Relaxed point defects in MoN2Zn (P63mc)

Each is one defect in a periodic cell, named by the atoms that it adds and removes. Nearby atoms may have rearranged, and its site needn't be the most stable one. Unless it was free, the lattice is the bulk crystal's, which may come from another functional.

One Zn vacancy (Mo46N92Zn45, charge -2), relaxed in r2SCAN:
183
Lattice="10.2445 7.6045 0 -8.781 10.1394 0 -1.4635 7.6045 11.2686" pbc="T T T"
N -0.001 1.691 1.265
N -1.467 4.225 1.272
N 1.464 4.225 1.274
N -2.93 6.761 1.275
N -0.002 6.759 1.277
N 2.931 6.762 1.278
N 5.856 6.761 1.278
N -7.319 9.295 1.274
N -4.393 9.296 1.276
N -1.467 9.294 1.279
N 1.461 9.295 1.283
N 4.391 9.299 1.279
N 7.319 9.297 1.273
N -5.855 11.833 1.273
N -2.926 11.83 1.276
N -0.002 11.827 1.282
N 2.926 11.83 1.312
N 5.853 11.828 1.278
N -4.39 14.364 1.28
N -1.465 14.361 1.278
N 1.465 14.363 1.282
N 4.389 14.361 1.279
N 0.002 16.897 1.274
Zn -0.005 3.378 2.476
Zn -1.469 5.913 2.485
Zn 1.469 5.917 2.483
Zn 4.397 5.918 2.496
Zn -5.852 8.443 2.485
Zn -2.93 8.448 2.493
Zn 0.001 8.447 2.492
Zn 8.782 8.448 2.478
Zn 2.932 8.46 2.49
Zn 5.851 8.455 2.486
Zn -7.321 10.985 2.477
Zn -4.391 10.988 2.485
Zn -1.463 10.985 2.495
Zn 1.457 10.982 2.501
Zn 4.395 10.988 2.503
Zn 7.313 10.988 2.495
Zn -5.855 13.524 2.497
Zn -2.923 13.517 2.499
Zn 0.004 13.514 2.494
Zn 2.929 13.524 2.504
Zn 5.854 13.515 2.493
Zn -1.461 16.048 2.487
Zn 1.464 16.046 2.497
N 0 3.376 4.355
N -1.479 5.918 4.367
N 1.477 5.919 4.365
N -2.932 8.448 4.378
N -0.002 8.449 4.379
N 2.928 8.452 4.377
N 5.844 8.459 4.369
N -7.321 10.987 4.355
N -4.38 10.993 4.368
N -1.462 10.984 4.382
N 1.462 10.984 4.387
N 4.39 10.984 4.387
N 7.315 10.984 4.38
N -5.852 13.519 4.38
N -2.925 13.517 4.383
N 0.001 13.518 4.383
N 2.924 13.519 4.389
N 5.848 13.514 4.38
N -1.461 16.04 4.369
N 4.385 16.04 4.369
N -4.388 16.052 4.38
N 1.463 16.055 4.381
N 0.003 18.592 4.356
Mo 0 5.069 5.556
Mo -1.467 7.599 5.586
Mo 1.465 7.6 5.586
Mo 4.393 7.605 5.588
Mo -5.855 10.139 5.558
Mo -2.93 10.138 5.588
Mo -0.002 10.135 5.593
Mo 2.927 10.136 5.594
Mo 5.859 10.138 5.593
Mo -7.329 12.668 5.588
Mo -4.393 12.674 5.591
Mo -1.462 12.673 5.594
Mo 1.462 12.674 5.596
Mo 4.389 12.672 5.596
Mo 7.318 12.669 5.59
Mo -5.855 15.205 5.588
Mo -2.924 15.209 5.589
Mo 0.002 15.214 5.591
Mo 2.923 15.214 5.594
Mo 5.848 15.206 5.589
Mo -1.463 17.744 5.558
Mo 1.463 17.759 5.589
Mo 0.012 20.272 5.588
N -0.028 18.576 6.835
N 2.956 18.575 6.835
N 1.463 21.158 6.834
N -1.46 5.898 6.907
N -2.936 8.445 6.918
N 0 8.439 6.918
N 2.932 8.443 6.919
N -4.405 10.988 6.908
N -1.469 10.982 6.921
N 1.462 10.983 6.922
N 4.391 10.983 6.923
N 7.322 10.984 6.921
N -5.855 13.519 6.92
N -2.922 13.524 6.92
N 0.002 13.521 6.92
N 2.924 13.521 6.923
N 5.848 13.519 6.92
N -7.321 16.038 6.905
N -4.383 16.057 6.917
N -1.451 16.069 6.908
N 1.461 16.062 6.921
N 4.377 16.067 6.909
N -2.909 18.593 6.909
Zn 0 6.704 8.117
Zn -1.472 9.274 8.119
Zn 1.473 9.278 8.12
Zn -6.024 11.814 8.133
Zn -2.964 11.827 8.117
Zn -0.008 11.832 8.122
Zn 2.935 11.834 8.127
Zn 5.881 11.815 8.127
Zn -7.411 14.208 8.134
Zn 7.336 14.325 8.119
Zn -4.412 14.354 8.121
Zn -1.449 14.404 8.12
Zn 1.466 14.403 8.127
Zn 4.381 14.399 8.123
Zn -5.873 16.857 8.119
Zn -2.898 16.915 8.118
Zn 5.818 16.916 8.115
Zn 0.072 17.059 8.135
Zn 2.838 17.06 8.135
Zn -4.353 19.417 8.121
Zn -1.29 19.428 8.135
Zn 0.096 21.818 8.137
N -1.462 9.293 10.004
N 1.464 9.295 10.006
N -2.928 11.83 10.004
N 0.001 11.831 10.007
N 2.927 11.83 10.011
N -7.321 14.362 10.009
N -4.392 14.364 10.007
N -1.463 14.366 10.007
N 1.464 14.365 10.011
N 4.39 14.363 10.008
N 7.318 14.36 10.006
N -8.781 16.897 10.006
N -5.856 16.897 10.006
N -2.929 16.898 10.008
N -0.002 16.899 10.011
N 2.926 16.899 10.009
N 5.854 16.897 10.004
N -4.391 19.433 10.007
N -1.464 19.43 10.011
N 1.462 19.431 10.038
N 4.388 19.432 10.008
N -2.928 21.967 10.011
N 0.001 21.966 10.012
Mo -1.463 7.603 11.214
Mo -2.929 10.14 11.212
Mo 0.001 10.142 11.214
Mo -4.394 12.676 11.215
Mo -1.465 12.676 11.215
Mo 1.464 12.677 11.22
Mo 4.391 12.675 11.22
Mo -5.856 15.208 11.216
Mo -2.929 15.21 11.218
Mo 0.001 15.211 11.22
Mo 2.926 15.211 11.219
Mo 5.855 15.209 11.216
Mo -7.319 17.744 11.216
Mo -4.392 17.744 11.217
Mo -1.465 17.744 11.222
Mo 4.389 17.745 11.218
Mo 1.462 17.768 11.222
Mo -5.853 20.28 11.218
Mo -2.926 20.279 11.218
Mo 0.019 20.266 11.223
Mo 2.905 20.267 11.221
Mo -1.464 22.81 11.219
Mo 1.463 22.811 11.22
